Computed properties of Au2Cu2TiS4 (I-42m)

This crystal was modelled from Ag2Cu2TiS4 (I-42m; itself a constructed crystal) by replacing Ag by Au.

Method
Structure relaxed by r2SCAN in our DFT code. Also run on that structure: G0W0@r2SCAN (VASP). Relaxed separately: PBEsol (our DFT code).

Computing times, on virtual CPUs of a shared AMD EPYC server
Method | k-points | One run
r2SCAN (our DFT code) | 6×6×6 | 69 s on 1 CPU
PBEsol (our DFT code) | 6×6×6 | 29 s on 1 CPU
mBJ (VASP) | 6×6×6 | not given
v2-sregTM (VASP) | 6×6×6 | not given
HISS (our DFT code) | 3×3×3 | 84 s on 1 CPU
HSE06 (VASP) | 3×3×3 | not given
G0W0@r2SCAN (VASP) | 3×3×3 | not given
evGW0@r2SCAN (VASP) | 2×2×2 | not given
One run is the wall time to compute the 9-atom cell from scratch, at fixed geometry with those k-points, plus any analysis of its bands, orbitals and charges, which differs between methods. Semilocal runs correct the energies, forces and stresses of HISS (our DFT code) and HSE06 (VASP) for a coarse k-mesh, and a single run's time leaves them out.

A machine-learned potential finds that this structure, once disturbed, distorts and gains at least 64 meV per atom. The G0W0@r2SCAN gap is rough, as its basis and k-mesh aren't fully converged. The formation energy's elemental references include the S8 molecule.

Structure
The crystal is tetragonal, I-42m (No. 121), with a = 5.504 Å, c = 11.543 Å. Its sites are S 8i (0.249, 0.249, 0.3920); Ti 2a (0, 0, 0); Cu 4c (0, 1/2, 0); Au 4e (0, 0, 0.2438).

Stability
At 0 K, PBEsol finds a vibration that is very soft or unstable.

Properties
Property | r2SCAN | G0W0@r2SCAN | PBEsol
Band gap (eV) | 1.11 | 1.29 | 0.81
Formation energy (eV/atom) | −0.543 | n/a | −0.472
Volume per atom (Å³) | 19.43 | n/a | 18.73
Harmonic-mean electron mass (m_e) | 0.638 | n/a | 0.454
Harmonic-mean hole mass (m_e) | 0.99 | n/a | n/a
Highest TO phonon at Γ (cm⁻¹) | n/a | n/a | 407

In r2SCAN the gap is indirect; the valence edge is mainly S p and Cu d; the conduction edge is mainly Au s and S s. The self-consistent evGW0@r2SCAN in the program VASP gives a band gap of 1.32 eV. The hybrid HISS in our DFT code disagrees on the band gap, giving 2.30 eV. Local-orbital BLYP in the program SIESTA disagrees on the volume per atom, giving 22.11 Å³.